Relaxed structures: Cmc21 Rb2S3(110) on Cmc21 K2S3(110)

1 cell of Rb2S3(110) on 1 of K2S3(110), with [1-10] along [1-10]; the film is strained by −3.8% and −4.0% in the plane and +2.7% along its normal. The learned potential PET-MAD placed the film on the substrate, for up to three pairs of terminations. DFT then relaxed up to 6 Å on each side of the interface, with the rest of the substrate held and the rest of the film rigid, and the same atoms of each slab alone.

The interface (16 K, 12 Rb and 42 S atoms), relaxed in r2SCAN+rVV10:
70
Lattice="6.1305 0 0 0 7.3464 0 0 0 56" pbc="T T F"
S 2.32 0.836 7.487
K 5.366 0.17 7.586
S 1.277 2.196 8.654
K 1.996 5.571 9.337
S 5.08 4.868 9.466
S 0.63 1.19 10.371
K 3.714 2.012 10.49
S 4.521 6.028 11.115
S 3.162 4.857 12.197
K 0.095 3.683 12.425
K 1.27 0.01 13.284
S 4.366 1.186 13.499
S 3.016 2.363 14.571
K 3.821 5.715 15.163
S 0.783 4.859 15.375
S 2.392 1.186 16.177
K 5.485 2.042 16.389
S 0.159 6.037 16.982
S 4.94 4.859 18.054
K 1.905 3.683 18.268
K 3.087 0.01 19.139
S 0.052 1.186 19.354
S 4.833 2.363 20.426
K 5.638 5.715 21.018
S 2.6 4.859 21.23
S 4.21 1.186 22.032
K 1.171 2.042 22.244
S 1.976 6.037 22.837
S 0.626 4.859 23.909
K 3.723 3.683 24.123
K 4.871 0.013 24.995
S 1.827 1.194 25.209
S 0.465 2.39 26.257
K 1.28 5.721 26.882
S 4.374 4.874 27.106
S 5.953 1.22 27.868
K 2.91 2.046 28.106
S 3.716 6.03 28.724
S 2.372 4.816 29.771
K 5.456 3.683 30.05
Rb 0.412 7.334 30.889
S 3.515 1.276 31.125
S 2.159 2.404 32.251
Rb 3.072 5.734 32.865
S 0.027 4.841 33.199
S 1.587 1.19 33.856
Rb 4.667 2.054 34.191
S 5.567 6.047 34.802
S 4.221 4.91 35.924
Rb 1.191 3.671 36.235
Rb 2.216 0.025 37.044
S 5.308 1.212 37.33
S 4.008 2.374 38.467
Rb 4.868 5.695 39.072
S 1.818 4.866 39.39
S 3.453 1.181 40.083
Rb 0.406 2.025 40.398
S 1.261 6.048 41.014
S 6.093 4.875 42.141
Rb 3.054 3.699 42.423
Rb 4.162 0.025 43.266
S 1.102 1.229 43.562
S 5.893 2.402 44.652
Rb 0.608 5.722 45.349
S 3.679 4.817 45.56
S 5.313 1.236 46.28
Rb 2.257 1.952 46.647
S 3.169 5.962 47.23
Rb 5.122 3.819 48.499
S 2.046 4.776 48.504

The strained slab of Cmc21 Rb2S3(110) alone (12 Rb and 18 S atoms), relaxed in r2SCAN+rVV10:
30
Lattice="6.1305 0 0 0 7.3464 0 0 0 30.72" pbc="T T F"
Rb 0.192 0.124 6.625
S 3.272 1.143 6.611
S 2.117 2.311 7.885
Rb 3.056 5.636 8.462
S 0.008 4.886 8.843
S 1.624 1.14 9.544
Rb 4.689 2.058 9.755
S 5.533 6.078 10.453
S 4.179 4.906 11.533
Rb 1.153 3.68 11.872
Rb 2.175 0.032 12.668
S 5.267 1.219 12.954
S 3.966 2.381 14.091
Rb 4.827 5.702 14.696
S 1.777 4.874 15.014
S 3.411 1.188 15.708
Rb 0.365 2.032 16.023
S 1.22 6.055 16.638
S 6.052 4.883 17.765
Rb 3.013 3.707 18.047
Rb 4.121 0.032 18.891
S 1.061 1.236 19.186
S 5.852 2.41 20.277
Rb 0.567 5.729 20.974
S 3.638 4.825 21.185
S 5.272 1.243 21.905
Rb 2.216 1.96 22.271
S 3.128 5.969 22.854
Rb 5.08 3.827 24.123
S 2.005 4.783 24.128
